Relaxed point defects in CuLiO2La2Se2 (P4/nmm)

Each is one defect in a periodic cell, named by the atoms that it adds and removes. Nearby atoms may have rearranged, and its site needn't be the most stable one. Unless it was free, the lattice is the bulk crystal's, which may come from another functional.

Cu in place of one Se atom (Cu17La32Li16O32Se31, charge -2, atomic moments summing to 0.5 μB), loosely relaxed in r2SCAN:
128
Lattice="8.148 8.148 0 -8.148 8.148 0 0 0 17.8973" pbc="T T T"
Cu 0.723 3.099 0.324
Cu -6.843 7.083 0.322
Cu -1.063 1.371 0.377
Cu -5.05 8.812 0.374
Cu 1.018 1.017 1.356
Se -3.054 5.088 1.447
Se 4.937 9.158 1.449
Se -3.053 13.235 1.432
Se 1.026 5.242 1.455
Se -2.9 9.168 1.451
Se 1.017 9.165 1.509
Se 1.015 13.089 1.457
La 7.155 7.158 3.033
La -5.118 11.171 3.027
La -1.013 3.047 3.096
La -5.098 7.13 3.094
La 3.053 7.133 3.132
La -1.015 11.195 3.133
La -1.013 7.136 3.157
La 3.05 11.192 3.152
O -1.007 1.011 4.34
O 1.026 3.041 4.337
O 3.049 5.084 4.344
O -7.134 7.14 4.335
O 5.097 7.134 4.342
O -5.103 9.169 4.338
O -3.062 11.195 4.344
O -1.013 13.243 4.344
O -1.012 5.1 4.384
O -3.048 7.132 4.383
O 1.024 7.135 4.4
O -1.013 9.169 4.404
O 3.049 9.161 4.405
O 1.014 11.194 4.403
O 5.083 11.196 4.386
O 3.05 13.226 4.387
La 5.092 5.092 5.525
La -3.053 5.094 5.576
La 1.027 5.08 5.562
La -7.13 9.162 5.552
La -3.07 9.172 5.562
La 1.016 9.162 5.61
La 5.107 9.151 5.561
La 1.006 13.254 5.56
Se -1.012 3.046 7.398
Se 3.055 3.054 7.391
Se -5.1 7.136 7.399
Se -1.018 7.131 7.421
Se 3.062 7.121 7.406
Se 7.13 7.13 7.391
Se -1.026 11.209 7.406
Se 3.055 11.202 7.419
Li -1.015 1.014 8.938
Li -3.051 3.052 8.944
Li 1.022 3.051 8.941
Li -5.096 5.097 8.94
Li -1.016 5.087 8.939
Li 3.059 5.086 8.939
Li -3.061 7.132 8.944
Li 1.022 7.122 8.946
Li 5.097 7.123 8.943
Li -5.097 9.169 8.938
Li -1.026 9.17 8.942
Li 3.062 9.162 8.941
Li -3.061 11.207 8.943
Li 1.014 11.21 8.946
Li -1.024 13.245 8.939
Li 1.014 15.28 8.942
Se 1.018 1.018 10.501
Se -3.056 5.092 10.481
Se 1.024 5.082 10.491
Se 5.091 5.091 10.498
Se -3.066 9.173 10.493
Se 1.018 9.166 10.482
Se 5.102 9.16 10.492
Se 1.011 13.249 10.491
La -1.007 3.047 12.321
La 3.047 3.052 12.331
La -5.105 7.138 12.321
La -1.017 7.131 12.292
La 3.06 7.122 12.311
La -1.025 11.211 12.309
La 3.051 11.203 12.292
La -1.013 15.281 12.33
O -1.006 1.016 13.547
O 1.019 3.042 13.547
O -1.01 5.098 13.487
O 3.056 5.091 13.522
O -7.133 7.143 13.545
O -3.052 7.141 13.485
O 1.02 7.126 13.505
O 5.094 7.129 13.523
O -5.106 9.169 13.548
O -1.027 9.169 13.507
O 3.062 9.164 13.506
O -3.06 11.203 13.523
O 1.014 11.208 13.505
O 5.086 11.192 13.485
O -1.022 13.241 13.522
O 3.045 13.235 13.486
La -3.058 5.093 14.728
La 1.018 9.166 14.729
La 1.018 1.018 14.848
La 1.02 5.083 14.77
La 5.091 5.092 14.784
La -3.068 9.166 14.774
La 5.102 9.166 14.773
La 1.015 13.252 14.769
Se -1.093 3.125 16.357
Se -5.021 7.059 16.358
Se -0.994 7.149 16.387
Se 3.055 7.139 16.395
Se -1.021 11.194 16.396
Se 3.029 11.183 16.386
Se 3.017 3.04 16.497
Se -0.981 15.294 16.497
Cu -1.018 5.13 17.882
Cu 3.052 5.106 17.872
Cu -3.013 7.118 17.868
Cu 5.103 7.139 17.856
Cu 1.03 7.211 17.854
Cu -0.93 9.169 17.868
Cu 2.965 9.167 17.868
Cu 1.006 11.12 17.855
Cu -3.072 11.178 17.856
Cu 5.046 11.206 17.867
Cu -1.004 13.232 17.872
Cu 3.055 13.202 17.883

Cu in place of one Se atom (Cu17La32Li16O32Se31, charge -4, atomic moments summing to 0.5 μB), relaxed in r2SCAN:
128
Lattice="8.148 8.148 0 -8.148 8.148 0 0 0 17.8973" pbc="T T T"
Cu -1.014 5.121 0.005
Cu 3.049 5.129 0.009
Cu -1.012 13.207 0.01
Cu 3.051 13.21 0.004
Cu -0.986 1.089 0.532
Cu -5.139 9.098 0.502
Se 1.017 5.15 1.433
Se -2.904 9.165 1.425
Se 4.924 9.163 1.424
Se 1.02 13.181 1.432
Se -3.056 5.091 1.455
Se 1.012 9.163 1.481
Se -3.055 13.237 1.451
Cu 1.02 1.018 1.836
La -0.959 2.994 3.116
La -1.013 7.121 3.13
La 3.045 7.12 3.127
La -5.154 7.19 3.112
La 7.19 7.199 3.102
La -5.156 11.132 3.101
La -1.011 11.209 3.128
La 3.047 11.209 3.132
O -1.01 5.119 4.388
O 3.046 5.114 4.378
O -3.036 7.134 4.375
O 1.017 7.147 4.397
O 5.071 7.135 4.368
O -1 9.164 4.387
O 3.034 9.164 4.387
O -3.037 11.195 4.367
O 1.016 11.184 4.396
O 5.07 11.196 4.375
O -1.01 13.216 4.377
O 3.044 13.213 4.386
O 1.019 3.114 4.476
O -5.031 9.165 4.48
O 7.066 9.165 4.48
O 1.015 15.217 4.475
La 1.018 1.018 5.53
La -3.057 5.091 5.536
La 5.091 5.09 5.528
La 1.02 5.105 5.596
La -3.039 9.167 5.59
La 1.018 9.166 5.59
La 5.072 9.164 5.589
La 1.014 13.225 5.596
Se -1.031 3.066 7.44
Se 3.067 3.067 7.441
Se -5.083 7.116 7.439
Se -1.014 7.135 7.443
Se 3.05 7.133 7.44
Se 7.115 7.115 7.441
Se -1.016 11.196 7.441
Se 3.049 11.195 7.444
Li -1.017 1.017 8.936
Li 1.018 3.052 8.942
Li -5.096 9.165 8.936
Li 1.017 15.277 8.941
Li -3.053 3.057 8.956
Li -5.089 5.093 8.951
Li -1.024 5.089 8.951
Li 3.061 5.089 8.952
Li -3.06 7.124 8.955
Li 1.018 7.126 8.959
Li 5.094 7.122 8.955
Li -1.023 9.165 8.956
Li 3.058 9.164 8.956
Li -3.059 11.207 8.956
Li 1.016 11.204 8.958
Li -1.025 13.24 8.951
Se 1.018 1.017 10.5
Se -3.057 5.091 10.499
Se 1.019 5.089 10.49
Se 5.092 5.092 10.502
Se -3.062 9.166 10.493
Se 1.017 9.164 10.497
Se 5.097 9.163 10.493
Se 1.016 13.24 10.49
La -1.009 3.05 12.325
La 3.049 3.051 12.326
La -5.1 7.133 12.324
La -1.017 7.133 12.299
La 3.06 7.134 12.302
La -1.02 11.198 12.304
La 3.058 11.197 12.299
La -1.009 15.28 12.328
O -1.015 1.018 13.531
O 1.02 3.063 13.531
O -1.008 5.108 13.472
O 3.051 5.107 13.477
O -3.049 7.138 13.479
O 1.02 7.137 13.504
O 5.089 7.137 13.489
O -5.094 9.166 13.531
O -1.018 9.165 13.512
O 3.059 9.165 13.513
O -3.051 11.194 13.489
O 1.02 11.194 13.504
O 5.088 11.192 13.481
O -1.01 13.224 13.478
O 3.049 13.224 13.473
O 1.02 15.268 13.532
La -3.054 5.093 14.745
La 1.02 1.018 14.829
La 1.018 5.094 14.775
La -3.068 9.162 14.773
La 1.019 9.166 14.758
La 5.108 9.169 14.775
La -3.055 13.239 14.751
La 1.021 13.238 14.775
Se -1.067 3.162 16.339
Se -5.038 7.022 16.342
Se 3.098 3.16 16.355
Se -1.016 7.147 16.394
Se 3.057 7.148 16.393
Se -1.016 11.185 16.392
Se 3.058 11.186 16.393
Se -1.058 15.171 16.353
Cu 1.045 2.295 17.73
Cu -7.184 7.893 17.731
Cu -2.971 3.049 17.884
Cu -3.129 7.134 17.881
Cu 1.021 7.143 17.875
Cu 5.169 7.136 17.88
Cu -0.928 9.167 17.86
Cu 2.947 9.169 17.858
Cu -3.125 11.188 17.876
Cu 1.022 11.186 17.876

Cu in place of one La atom (Cu17La31Li16O32Se32, charge -2), loosely relaxed in r2SCAN:
128
Lattice="8.148 8.148 0 -8.148 8.148 0 0 0 17.8973" pbc="T T T"
Cu -0.993 1.027 0.008
Cu -3.035 3.089 0.001
Cu -5.059 5.121 0.015
Cu -1.051 5.071 0.016
Cu 3.098 5.072 0.014
Cu -3.077 7.09 -0.001
Cu 1.02 7.1 0.016
Cu 5.111 7.084 -0.001
Cu -5.113 9.171 0.007
Cu -1.036 9.17 0.03
Cu 3.073 9.167 0.031
Cu -3.081 11.236 0
Cu 1.013 11.214 0.015
Cu -1.05 13.269 0.015
Se -3.055 5.091 1.547
Se 1.02 5.08 1.49
Se -7.128 9.159 1.498
Se -3.06 9.162 1.491
Se 1.017 9.16 1.495
Se 5.097 9.162 1.49
Se -3.054 13.238 1.548
Se 1.019 13.238 1.493
La -1.016 3.05 3.149
La -5.088 11.199 3.146
La -5.093 7.129 3.151
La -1.021 7.125 3.156
La 3.059 7.126 3.154
La -1.02 11.2 3.155
La 3.059 11.2 3.153
La -1.018 15.277 3.152
O -1.017 1.016 4.394
O 1.021 3.054 4.392
O -1.016 5.087 4.396
O 3.053 5.088 4.398
O -3.057 7.128 4.395
O 1.02 7.127 4.39
O 5.094 7.129 4.395
O -5.092 9.165 4.394
O -1.017 9.163 4.393
O 3.054 9.164 4.394
O -3.056 11.199 4.398
O 1.019 11.199 4.393
O 5.094 11.2 4.396
O -1.015 13.238 4.397
O 3.054 13.238 4.397
O 1.019 15.274 4.392
La -3.054 5.091 5.604
La 1.016 5.094 5.609
La -7.129 9.163 5.606
La -3.052 9.161 5.606
La 1.017 9.161 5.607
La 5.092 9.163 5.605
La -3.054 13.239 5.603
La 1.018 13.237 5.608
Se -1.024 3.058 7.398
Se -5.087 7.123 7.397
Se -1.019 7.131 7.391
Se 3.055 7.131 7.39
Se 7.125 7.124 7.399
Se -5.087 11.204 7.397
Se -1.016 11.199 7.391
Se 3.054 11.198 7.39
Li 1.018 3.062 8.946
Li -1.019 5.099 8.949
Li 3.055 5.099 8.946
Li -5.085 9.164 8.943
Li 7.121 9.165 8.943
Li -1.018 13.231 8.949
Li 3.055 13.231 8.947
Li 1.019 15.266 8.946
Li -3.049 7.128 8.954
Li 1.018 7.137 8.953
Li 5.085 7.128 8.954
Li -1.012 9.165 8.952
Li 3.048 9.165 8.95
Li -3.048 11.2 8.953
Li 1.019 11.193 8.953
Li 5.085 11.202 8.953
Se 1.017 1.016 10.445
Se -3.057 5.09 10.476
Se 1.019 5.115 10.457
Se 5.09 5.089 10.475
Se -3.035 9.164 10.465
Se 1.02 9.167 10.497
Se 5.07 9.168 10.464
Se 1.02 13.215 10.457
La -1.013 3.065 12.3
La 3.049 3.062 12.302
La -5.097 7.12 12.298
La -1.017 7.131 12.346
La 3.056 7.13 12.347
La -1.015 11.201 12.344
La 3.051 11.202 12.347
La -1.016 15.266 12.299
O 1.018 3.16 13.384
O -5.03 9.166 13.395
O 7.066 9.166 13.395
O 1.018 15.175 13.383
O -3.06 3.063 13.535
O -5.075 5.079 13.539
O -1.037 5.108 13.541
O 3.073 5.106 13.54
O -3.053 7.122 13.536
O 5.09 7.123 13.538
O -3.052 11.211 13.536
O -1.035 13.225 13.542
O 1.019 7.124 13.551
Cu -7.13 9.161 13.565
O -1.033 9.167 13.557
O 3.07 9.167 13.555
O 1.017 11.208 13.556
La 1.018 5.001 14.743
La 1.02 13.335 14.742
La -3.057 5.092 14.775
La 5.092 5.093 14.774
La -3.164 9.167 14.752
La 1.02 9.165 14.766
La 5.198 9.167 14.752
Se -1.03 3.066 16.466
Se 3.062 3.065 16.465
Se -5.085 7.123 16.468
Se -1.017 7.133 16.481
Se 3.053 7.133 16.48
Se 7.122 7.125 16.47
Se -1.018 11.204 16.48
Se 3.052 11.203 16.482
Cu 1.016 3.015 17.878
Cu -7.128 7.136 17.884
